Relaxed structures: R-3 La4Ti3O12(10-14) on Pm-3m SrTiO3(100)

1 cell of La4Ti3O12(10-14) on 4 of SrTiO3(100), with [1-210] along [011]; the film is strained by +2.2% and −0.6% in the plane and −0.4% along its normal. The learned potential PET-MAD placed the film on the substrate, for up to three pairs of terminations. DFT then relaxed up to 6 Å on each side of the interface, with the rest of the substrate held and the rest of the film rigid, and the same atoms of each slab alone.

The interface (20 La, 120 O, 20 Sr and 35 Ti atoms), relaxed in r2SCAN+rVV10:
195
Lattice="3.902 3.902 0 -7.804 7.804 0 0 0 51.84" pbc="T T F"
O 1.948 1.948 6.628
O -1.954 5.85 6.628
O 1.948 5.85 6.628
O -1.954 9.752 6.628
Sr -3.898 3.904 6.836
Sr 0.004 3.904 6.836
Sr -7.8 7.806 6.836
Sr -3.898 7.806 6.836
Ti -1.95 1.952 8.528
Ti 1.952 1.952 8.528
Ti -5.852 5.854 8.528
Ti -1.95 5.854 8.528
O -0.001 1.949 8.574
O -1.952 3.9 8.573
O 1.95 3.9 8.573
O -3.903 5.851 8.574
O -0.001 5.851 8.574
O -5.854 7.802 8.573
O -1.952 7.802 8.573
O -3.903 9.753 8.574
O 1.95 1.949 10.539
O -1.952 5.851 10.539
O 1.95 5.851 10.539
O -1.952 9.753 10.539
Sr 0.002 0.001 10.582
Sr -3.9 3.903 10.582
Sr 0.002 3.903 10.582
Sr -3.9 7.805 10.582
Ti -1.951 1.951 12.474
O 0 1.951 12.474
Ti 1.951 1.951 12.474
O -1.951 3.902 12.474
O 1.951 3.902 12.474
Ti -5.853 5.853 12.474
O -3.902 5.853 12.474
Ti -1.951 5.853 12.474
O 0 5.853 12.474
O -5.853 7.804 12.474
O -1.951 7.804 12.474
O -3.902 9.755 12.474
Sr 0 0 14.425
O -1.951 1.951 14.425
O 1.951 1.951 14.425
Sr -3.902 3.902 14.425
Sr 0 3.902 14.425
O -5.853 5.853 14.425
O -1.951 5.853 14.425
Sr -3.902 7.804 14.425
Ti -1.951 1.951 16.376
O 0 1.951 16.376
Ti 1.951 1.951 16.376
O -1.951 3.902 16.376
O 1.951 3.902 16.376
Ti -5.853 5.853 16.376
O -3.902 5.853 16.376
Ti -1.951 5.853 16.376
O 0 5.853 16.376
O -5.853 7.804 16.376
O -1.951 7.804 16.376
O -3.902 9.755 16.376
Sr 0 0 18.327
O -1.951 1.951 18.327
O 1.951 1.951 18.327
Sr -3.902 3.902 18.327
Sr 0 3.902 18.327
O -5.853 5.853 18.327
O -1.951 5.853 18.327
Sr -3.902 7.804 18.327
O 1.886 3.893 20.138
Ti -1.945 1.947 20.21
O -3.906 5.788 20.243
O -2.003 7.794 20.223
O -0.021 1.89 20.29
Ti 1.978 2 20.326
Ti -5.813 5.886 20.275
Ti -1.944 5.909 20.298
O -0.021 5.862 20.297
O -5.798 7.796 20.343
O -3.887 9.8 20.299
O -1.938 3.862 20.37
O 1.96 2.125 22.218
Sr -0.022 3.856 22.164
O 1.927 5.554 22.179
Sr -7.752 7.814 22.224
Sr -3.842 7.912 22.229
O -1.894 9.637 22.248
Sr -3.877 3.978 22.297
O -2.047 5.969 22.25
O -5.784 7.849 23.818
O -1.94 3.691 23.953
Ti 1.931 5.737 23.958
O -0.056 5.756 24.14
O -0.103 1.822 24.197
Ti -5.833 6.076 24.171
Ti -1.944 6.059 24.212
O -3.869 9.801 24.238
O -3.93 5.689 24.308
Ti -5.764 9.741 24.343
O 1.72 3.819 24.395
O -2.097 7.844 24.399
La -0.332 3.787 25.775
O -2.019 5.38 25.956
O -5.517 6.44 26.147
O -5.902 9.408 26.163
Ti -3.882 5.405 26.396
O -4.053 11.307 26.792
La -3.278 8.801 26.943
O -1.917 2.337 27.181
O -0.804 7.996 27.237
Ti -6.601 8.215 27.551
O -3.37 6.517 27.764
O -0.256 4.371 28.012
La 2.052 3.562 28.365
O 0.322 1.722 28.49
O -4.865 9.001 28.635
Ti -1.369 2.982 28.771
La -0.82 6.406 29.116
O -6.723 7.02 29.085
O -2.773 4.008 29.443
O -2.375 8.374 29.484
La -4.408 6.075 29.796
O 1.884 5.378 29.908
Ti -3.716 9.339 30.256
O -0.166 3.499 30.475
O 2.474 2.885 30.763
La 0.76 0.968 30.904
O -2.285 6.191 31.184
O -4.637 8.048 31.215
Ti 1.296 4.318 31.452
O -4.48 4.544 31.725
O -2.892 10.241 31.71
La -2.041 3.758 32.022
O 0.199 5.843 32.053
O -1.133 1.148 32.517
Ti -1.454 7.062 32.621
O 0.596 3.312 32.975
La -4.755 6.46 33.236
O -6.362 8.591 33.316
O -2.864 7.957 33.443
La -4.469 10.09 33.522
O -2.011 5.433 33.784
Ti 0.033 1.684 34.136
O -0.288 7.603 34.243
O -1.621 2.904 34.711
La 0.621 4.982 34.732
O 3.06 4.201 35.034
O -2.431 10.211 35.05
Ti -2.716 4.428 35.304
O 0.9 2.546 35.561
O -4.59 8.555 35.576
O -3.812 5.952 35.905
La -2.15 7.77 35.873
O -1.242 5.16 36.368
Ti -5.466 7.171 36.472
O -3.416 3.422 36.827
La -4.865 10.472 37.087
O 1.332 4.798 37.168
O -6.875 8.066 37.294
La -0.677 2.396 37.373
O -2.12 9.445 37.635
Ti -0.076 5.695 37.987
O -4.3 7.713 38.095
La -3.39 5.091 38.584
O -1.731 6.916 38.562
O 1.362 2.517 38.902
O -0.952 4.31 38.885
Ti -2.825 8.439 39.155
O -0.797 0.861 39.428
O 0.791 6.558 39.413
La -6.273 7.966 39.759
O -3.995 9.856 39.864
O -5.208 5.415 40.161
Ti 2.172 3.378 40.352
O -3.171 7.414 40.733
La -1.103 2.805 40.868
O 0.886 4.443 41.067
O -2.707 4.875 41.064
La -0.818 6.412 41.437
O 1.247 1.974 41.559
Ti -4.113 5.94 41.678
O 3.404 3.694 42.031
O -5.534 7.393 41.978
La -3.618 9.139 42.432
O 1.164 6.387 42.766
O -1.135 8.565 42.807
O -0.778 4.405 43.177
O -3.311 6.653 43.305
Ti -6.733 8.299 43.252
La 1.544 3.822 43.423
O -5.455 9.373 43.962
O -0.519 1.741 44.121
Ti -1.762 3.212 44.077
O -6.661 6.775 44.249
La -4.457 5.568 44.78
O -2.915 3.999 45.247

The strained slab of R-3 La4Ti3O12(10-14) alone (20 La, 60 O and 15 Ti atoms), relaxed in r2SCAN+rVV10:
95
Lattice="3.902 3.902 0 -7.804 7.804 0 0 0 33.6" pbc="T T F"
O -2.545 4.891 6.822
La -0.96 3.316 7.314
O 1.219 2.096 7.842
O -4.878 7.162 7.937
Ti -3.67 5.684 8.014
O -3.861 11.185 8.134
La -3.077 8.944 8.69
O -2.121 2.207 8.788
Ti -6.5 8.376 8.84
O -0.755 8.407 8.929
O -0.383 4.219 9.303
O -2.682 6.388 9.328
La 2.086 3.63 9.673
O 0.113 1.49 10.105
O -4.934 9.062 10.073
Ti -1.322 2.937 10.4
O -6.675 6.896 10.534
La -0.706 6.355 10.699
O -2.726 3.992 11.015
O -2.42 8.318 11.048
La -4.33 6.068 11.228
O 1.665 5.361 11.378
Ti -3.706 9.39 11.759
O -0.219 3.465 11.932
O 2.469 2.922 12.234
La 0.815 0.912 12.338
O -2.27 6.171 12.688
O -4.649 8.035 12.669
Ti 1.295 4.32 12.947
O -4.481 4.546 13.22
O -2.894 10.243 13.205
La -2.042 3.76 13.517
O 0.198 5.845 13.548
O -1.134 1.15 14.012
Ti -1.456 7.064 14.116
O 0.595 3.314 14.471
La -4.757 6.463 14.731
O -6.363 8.593 14.812
O -2.865 7.959 14.938
La -4.471 10.092 15.017
O -2.012 5.435 15.279
Ti 0.032 1.686 15.631
O -0.29 7.605 15.738
O -1.623 2.906 16.206
La 0.62 4.984 16.227
O 3.058 4.203 16.529
O -2.432 10.213 16.546
Ti -2.717 4.43 16.799
O 0.899 2.549 17.056
O -4.591 8.557 17.072
O -3.813 5.954 17.4
La -2.151 7.772 17.368
O -1.243 5.162 17.863
Ti -5.467 7.173 17.967
O -3.417 3.424 18.322
La -4.866 10.474 18.582
O 1.331 4.8 18.663
O -6.876 8.068 18.79
La -0.678 2.397 18.868
O -2.121 9.447 19.13
Ti -0.077 5.697 19.482
O -4.301 7.715 19.59
La -3.392 5.093 20.079
O -1.732 6.918 20.057
O 1.36 2.519 20.397
O -0.953 4.312 20.38
Ti -2.826 8.441 20.65
O -0.798 0.863 20.923
O 0.79 6.56 20.908
La -6.274 7.968 21.255
O -3.996 9.858 21.359
O -5.21 5.417 21.656
Ti 2.171 3.38 21.847
O -3.172 7.416 22.228
La -1.104 2.807 22.364
O 0.884 4.445 22.562
O -2.708 4.877 22.559
La -0.819 6.414 22.932
O 1.246 1.976 23.054
Ti -4.114 5.942 23.173
O 3.403 3.696 23.526
O -5.536 7.395 23.473
La -3.62 9.142 23.927
O 1.162 6.389 24.261
O -1.136 8.567 24.303
O -0.779 4.407 24.673
Ti -6.734 8.301 24.747
O -3.312 6.655 24.8
La 1.542 3.824 24.918
O -5.457 9.376 25.457
O -0.52 1.743 25.616
Ti -1.763 3.214 25.572
O -6.662 6.777 25.745
La -4.458 5.57 26.275
O -2.916 4.001 26.742

The interface (20 La, 120 O, 20 Sr and 35 Ti atoms), relaxed in r2SCAN+rVV10:
195
Lattice="3.902 3.902 0 -7.804 7.804 0 0 0 53.76" pbc="T T F"
O 1.948 1.948 7.345
O -1.954 5.85 7.345
O 1.948 5.85 7.345
O -1.954 9.752 7.345
Sr -3.898 3.904 7.554
Sr 0.004 3.904 7.554
Sr -7.8 7.806 7.554
Sr -3.898 7.806 7.554
Ti -1.95 1.952 9.246
Ti 1.952 1.952 9.246
Ti -5.852 5.854 9.246
Ti -1.95 5.854 9.246
O -0.001 1.949 9.291
O -1.952 3.9 9.291
O 1.95 3.9 9.291
O -3.903 5.851 9.291
O -0.001 5.851 9.291
O -5.854 7.802 9.291
O -1.952 7.802 9.291
O -3.903 9.753 9.291
Sr 0.002 0.001 11.299
O 1.95 1.949 11.257
Sr -3.9 3.903 11.299
Sr 0.002 3.903 11.299
O -1.952 5.851 11.257
O 1.95 5.851 11.257
Sr -3.9 7.805 11.299
O -1.952 9.753 11.257
Ti -1.951 1.951 13.192
O 0 1.951 13.192
Ti 1.951 1.951 13.192
O -1.951 3.902 13.192
O 1.951 3.902 13.192
Ti -5.853 5.853 13.192
O -3.902 5.853 13.192
Ti -1.951 5.853 13.192
O 0 5.853 13.192
O -5.853 7.804 13.192
O -1.951 7.804 13.192
O -3.902 9.755 13.192
Sr 0 0 15.143
O -1.951 1.951 15.143
O 1.951 1.951 15.143
Sr -3.902 3.902 15.143
Sr 0 3.902 15.143
O -5.853 5.853 15.143
O -1.951 5.853 15.143
Sr -3.902 7.804 15.143
Ti -1.951 1.951 17.094
O 0 1.951 17.094
Ti 1.951 1.951 17.094
O -1.951 3.902 17.094
O 1.951 3.902 17.094
Ti -5.853 5.853 17.094
O -3.902 5.853 17.094
Ti -1.951 5.853 17.094
O 0 5.853 17.094
O -5.853 7.804 17.094
O -1.951 7.804 17.094
O -3.902 9.755 17.094
Sr 0 0 19.045
O -1.951 1.951 19.045
O 1.951 1.951 19.045
Sr -3.902 3.902 19.045
Sr 0 3.902 19.045
O -5.853 5.853 19.045
O -1.951 5.853 19.045
Sr -3.902 7.804 19.045
O -2.043 3.92 20.894
Ti -5.839 5.887 20.946
O -5.938 7.776 20.909
Ti -1.925 1.982 21.012
O -0.002 2.02 21
Ti -1.936 5.848 20.962
O -0.02 5.775 21.001
O -3.92 5.92 21.005
O -3.898 9.668 20.964
Ti -5.816 9.761 21.029
O 2.016 3.901 21.09
O -1.894 7.792 21.064
O -1.965 2.196 22.914
Sr 0.02 3.916 22.949
O -5.8 9.526 22.923
O -2.002 5.718 22.971
O -5.912 5.939 22.965
Sr -3.872 7.831 23.02
Sr -0.001 7.802 22.965
Sr -7.737 7.864 22.952
O 1.981 3.887 24.411
O -0.074 5.836 24.734
O -3.936 5.804 24.768
Ti -5.758 5.864 24.779
Ti -1.916 5.871 24.807
O -0.03 1.868 24.871
Ti -1.951 2.033 24.87
Ti 2.074 2.133 24.9
O -2.002 7.767 24.906
O -3.885 9.826 24.992
O -5.897 7.725 25.199
O -1.999 3.872 25.267
O 1.766 5.258 26.622
O 1.853 2.577 26.724
La 0.192 0.33 26.871
Ti 0.799 3.82 27.654
O -3.405 5.573 27.825
O -0.715 5.109 28.015
La -2.521 3.196 28.057
O -0.229 2.444 28.359
O -5.788 8.145 28.556
Ti -2.077 6.306 28.812
O -3.854 10.403 28.861
O 1.709 4.38 29.076
La -5.351 5.797 29.34
O -3.071 7.838 29.421
O -0.475 7.359 29.59
Ti -4.758 9.039 29.721
O -2.422 5.35 30.299
La -0.163 0.602 30.46
O -1.889 2.785 30.548
O 1.663 2.132 30.68
La 0.064 4.238 30.821
O -5.219 7.455 31.067
Ti -3.261 3.691 31.36
O -3.547 9.726 31.452
O -4.894 4.944 31.915
La -2.701 7.068 32.005
O -0.235 6.231 32.221
O 2.101 4.425 32.293
Ti -6.006 6.456 32.537
O -0.076 2.779 32.81
O -2.39 4.574 32.795
O -7.102 7.98 33.138
La -5.44 9.798 33.107
O -4.532 7.188 33.601
Ti -0.952 1.395 33.706
O -2.804 9.352 34.06
La -0.351 4.696 34.321
O -1.958 6.826 34.401
O 1.541 6.192 34.528
La -3.967 4.423 34.607
O 2.394 3.669 34.869
Ti -3.366 7.723 35.221
O 0.214 1.937 35.328
La -6.681 7.119 35.817
O -5.021 8.944 35.796
O -1.929 4.545 36.135
O -4.242 6.338 36.118
Ti 1.689 2.663 36.389
O -2.499 8.586 36.646
O -0.185 6.791 36.661
La -1.648 2.103 36.958
O 0.592 4.187 36.989
O 3.162 3.395 37.453
Ti -1.061 5.407 37.557
O 0.989 1.657 37.912
La -4.362 4.805 38.172
O -5.969 6.936 38.253
O -2.471 6.302 38.379
La -4.077 8.435 38.458
O -1.618 3.778 38.72
Ti -7.378 7.833 39.072
O 0.105 5.948 39.179
O -1.228 1.249 39.647
La 1.014 3.326 39.669
O -2.038 8.556 39.987
O -4.351 10.35 39.97
Ti -2.323 2.773 40.24
O -4.197 6.9 40.513
O -6.511 8.695 40.498
O -3.437 4.275 40.838
La -1.754 6.089 40.772
O -0.863 3.418 41.312
Ti -5.06 5.553 41.393
O 0.85 5.668 41.743
La -4.551 8.942 42.042
O 1.694 3.157 42.082
O -6.419 6.485 42.188
La -0.361 0.843 42.252
O -2.097 7.808 42.494
Ti 0.311 4.048 43.053
O -3.935 5.727 43.124
O -1.345 5.291 43.363
La -2.952 3.399 43.479
O -6.28 8.686 43.813
O -0.597 2.69 43.891
Ti -2.354 6.814 43.967
O 1.332 4.88 44.29
O -4.245 10.463 44.268
La -5.818 6.036 44.588
O -3.757 7.863 44.844
O -1.005 7.579 44.923
Ti -5.283 9.048 45.317
La 3.192 4.381 45.723
O -6.251 7.674 46.195
O 2.078 2.592 46.445

The strained slab of R-3 La4Ti3O12(10-14) alone (20 La, 60 O and 15 Ti atoms), relaxed in r2SCAN+rVV10:
95
Lattice="3.902 3.902 0 -7.804 7.804 0 0 0 33.6" pbc="T T F"
O 1.267 2.722 6.748
O 1.81 5.429 7.014
La 0.179 0.897 7.436
Ti 0.825 4.056 7.891
O -0.719 5.219 8.348
O -3.452 5.568 8.254
La -2.509 3.183 8.607
O -0.183 2.631 8.922
O -5.771 8.254 8.91
Ti -2.104 6.321 9.208
O -3.85 10.463 9.285
O 1.802 4.465 9.406
La -5.37 5.837 9.736
O -3.098 7.855 9.81
O -0.513 7.37 10.057
Ti -4.745 9.102 10.133
O -2.409 5.34 10.686
La -0.167 0.622 10.922
O -1.912 2.773 11.003
O 1.675 2.18 11.1
La 0.115 4.222 11.154
O -5.274 7.479 11.456
Ti -3.28 3.694 11.803
O -3.557 9.718 11.867
O -4.899 4.968 12.344
La -2.694 7.067 12.411
O -0.251 6.23 12.645
O 2.093 4.434 12.709
Ti -6.016 6.471 12.951
O -0.086 2.795 13.223
O -2.4 4.59 13.209
La -5.45 9.813 13.52
O -7.112 7.995 13.552
O -4.542 7.203 14.015
Ti -0.962 1.411 14.119
O -2.814 9.367 14.474
La -0.361 4.711 14.734
O -1.967 6.842 14.815
O 1.531 6.208 14.941
La -3.977 4.439 15.02
O 2.384 3.684 15.282
Ti -3.376 7.739 15.634
O 0.204 1.952 15.742
La -6.69 7.135 16.231
O -5.031 8.959 16.209
O -1.938 4.56 16.549
O -4.252 6.354 16.532
Ti 1.679 2.679 16.802
O -0.195 6.806 17.075
O -2.509 8.601 17.06
La -1.658 2.119 17.372
O 0.583 4.203 17.403
O 3.152 3.411 17.866
Ti -1.071 5.422 17.971
O 0.979 1.673 18.325
La -4.372 4.821 18.585
O -5.979 6.951 18.666
O -2.48 6.317 18.793
La -4.086 8.45 18.872
O -1.628 3.794 19.134
Ti -7.388 7.848 19.486
O 0.095 5.963 19.593
O -1.238 1.265 20.061
La 1.004 3.342 20.082
O -2.048 8.572 20.4
O -4.361 10.365 20.384
Ti -2.333 2.788 20.653
O -4.206 6.916 20.926
O -6.521 8.711 20.911
La -1.764 6.105 21.185
O -3.446 4.29 21.251
O -0.873 3.433 21.726
Ti -5.07 5.569 21.806
O 0.84 5.684 22.157
O 1.685 3.172 22.496
La -4.561 8.957 22.455
O -6.429 6.5 22.601
La -0.371 0.858 22.666
O -2.107 7.824 22.908
Ti 0.302 4.064 23.466
O -3.945 5.742 23.537
O -1.355 5.306 23.777
La -2.962 3.414 23.893
O -6.29 8.702 24.227
O -0.607 2.705 24.305
Ti -2.364 6.829 24.38
O 1.322 4.896 24.704
O -4.255 10.478 24.681
La -5.828 6.051 25.001
O -1.015 7.595 25.336
O -3.767 7.879 25.258
Ti -5.293 9.063 25.73
La 3.183 4.396 26.136
O -6.26 7.689 26.609
O 2.068 2.608 26.859

The interface (20 La, 120 O, 20 Sr and 35 Ti atoms), relaxed in r2SCAN+rVV10:
195
Lattice="3.902 3.902 0 -7.804 7.804 0 0 0 51.84" pbc="T T F"
O 0.046 1.98 6.547
O -1.913 3.937 6.541
O 1.989 3.937 6.541
O -3.856 5.881 6.547
O 0.046 5.881 6.547
O -5.815 7.839 6.541
O -1.913 7.839 6.541
O -3.856 9.783 6.547
Ti 1.89 1.905 6.635
Ti -2.012 5.806 6.635
Ti 1.89 5.806 6.635
Ti -2.012 9.708 6.635
Sr -0.035 3.886 8.375
Sr 3.867 3.886 8.375
Sr -3.937 7.787 8.375
Sr -0.035 7.787 8.375
O -1.932 1.957 8.476
O -5.834 5.859 8.476
O -1.932 5.859 8.476
O -5.834 9.761 8.476
Ti 1.908 1.948 10.443
O 0.022 1.952 10.426
O -1.923 3.902 10.427
O 1.979 3.902 10.427
Ti -1.994 5.85 10.443
Ti 1.908 5.85 10.443
O -3.88 5.854 10.426
O 0.022 5.854 10.426
O -5.825 7.804 10.427
O -1.923 7.804 10.427
O -3.88 9.756 10.426
Ti -1.994 9.752 10.443
Sr 0 0 12.365
O -1.951 1.951 12.365
O 1.951 1.951 12.365
Sr -3.902 3.902 12.365
Sr 0 3.902 12.365
O -5.853 5.853 12.365
O -1.951 5.853 12.365
Sr -3.902 7.804 12.365
Ti -1.951 1.951 14.316
O 0 1.951 14.316
Ti 1.951 1.951 14.316
O -1.951 3.902 14.316
O 1.951 3.902 14.316
Ti -5.853 5.853 14.316
O -3.902 5.853 14.316
Ti -1.951 5.853 14.316
O 0 5.853 14.316
O -5.853 7.804 14.316
O -1.951 7.804 14.316
O -3.902 9.755 14.316
Sr 0 0 16.267
O -1.951 1.951 16.267
O 1.951 1.951 16.267
Sr -3.902 3.902 16.267
Sr 0 3.902 16.267
O -5.853 5.853 16.267
O -1.951 5.853 16.267
Sr -3.902 7.804 16.267
Ti -1.951 1.951 18.218
O 0 1.951 18.218
Ti 1.951 1.951 18.218
O -1.951 3.902 18.218
O 1.951 3.902 18.218
Ti -5.853 5.853 18.218
O -3.902 5.853 18.218
Ti -1.951 5.853 18.218
O 0 5.853 18.218
O -5.853 7.804 18.218
O -1.951 7.804 18.218
O -3.902 9.755 18.218
Sr -3.89 3.896 20.08
O -2.026 5.929 20.116
O -1.86 1.861 20.152
O 1.936 1.985 20.2
Sr 0.023 3.873 20.152
Sr 3.881 3.916 20.155
Sr -3.889 7.791 20.155
O -1.969 9.753 20.189
O -1.952 3.9 21.922
O -0.001 5.909 21.878
Ti -1.876 5.773 22.145
Ti 1.948 5.822 22.117
Ti -5.896 5.898 22.059
O -5.822 7.815 22.085
O -3.938 5.886 22.16
O -2.016 7.868 22.191
O -3.899 9.818 22.164
O -0.008 1.926 22.263
O 1.895 3.896 22.275
Ti -5.848 9.72 22.252
Sr -3.949 3.949 23.607
Sr -3.848 7.724 23.941
O -1.749 5.702 23.971
O 1.723 6.035 23.986
Sr 0.125 3.712 24.2
Sr 3.81 3.937 24.191
O -5.754 9.592 24.18
O -5.965 6.127 24.309
O -4.361 4.587 25.837
Ti -1.895 9.474 26.108
La 1.154 6.585 26.217
O -0.323 2.019 26.305
O -3.217 8.217 26.442
O 1.401 4.189 26.49
O -3.822 10.959 26.598
La -5.476 9.219 26.999
Ti 3.081 4.525 27.538
O -5.234 6.645 27.535
O -0.596 6.189 27.633
O -2.59 4.402 27.912
La -2.9 6.668 28.323
La -0.139 3.817 28.392
O -1.902 2.019 28.496
O 0.657 1.145 28.694
O 2.302 3.319 28.978
Ti 0.339 7.141 29.057
O -4.5 8.73 29.357
O -1.165 8.11 29.463
La -2.473 10.207 29.806
O -0.14 5.552 30.098
Ti -5.878 9.584 30.315
O -2.409 3.776 30.517
O 0.196 3.015 30.848
La 2.441 5.095 30.938
O -6.792 8.242 31.213
O -4.552 6.419 31.29
Ti -0.917 4.559 31.522
O -2.791 8.686 31.795
O -5.105 10.482 31.78
O -2.013 6.083 32.123
La -0.352 7.901 32.092
O 0.556 5.291 32.587
Ti -3.667 7.302 32.691
O -1.617 3.553 33.046
La -3.066 10.603 33.306
O -0.771 1.027 33.387
O -5.077 8.197 33.513
La 1.122 2.526 33.592
O -4.224 5.674 33.854
Ti 1.722 5.826 34.206
O -2.501 7.844 34.313
La -1.592 5.222 34.803
O 0.068 7.047 34.781
O 0.847 4.441 35.104
O -4.644 10.452 35.121
Ti -1.027 8.57 35.374
O -1.313 2.787 35.632
O -6.802 8.796 35.647
La -4.363 8.01 35.943
O -6.025 6.192 35.975
O -3.455 5.4 36.438
Ti -3.777 11.314 36.542
O -1.726 7.564 36.897
La 0.726 2.908 37.157
O -0.88 5.039 37.238
O 2.618 4.405 37.365
La 1.012 6.538 37.444
O -4.333 9.685 37.705
Ti -2.289 5.936 38.057
O -6.513 7.953 38.165
O -3.944 7.156 38.632
La -1.701 9.233 38.654
O -0.851 2.757 38.972
O -3.165 4.551 38.955
Ti -5.038 8.68 39.225
O 0.892 5.003 39.498
O -1.422 6.798 39.483
La 3.22 4.304 39.83
O 1.596 2.292 39.934
O -3.519 9.558 40.231
Ti -0.041 3.619 40.422
O -5.384 7.654 40.803
La 0.586 6.947 40.939
O -1.327 4.684 41.137
O -4.919 5.115 41.134
La -3.031 6.653 41.507
O -0.966 2.215 41.629
Ti -2.424 10.082 41.748
O -3.845 11.536 42.048
O 1.191 3.934 42.101
La -5.831 9.38 42.502
O -1.049 6.627 42.836
O -3.348 8.806 42.878
O -2.991 4.645 43.248
Ti 2.76 4.637 43.322
O -5.524 6.894 43.375
La -0.669 4.062 43.493
O 0.136 1.81 44.032
Ti -0.072 7.355 44.147
O 1.17 5.883 44.191
O 2.832 3.113 44.32
La -2.767 9.71 44.85
O -1.226 8.142 45.318
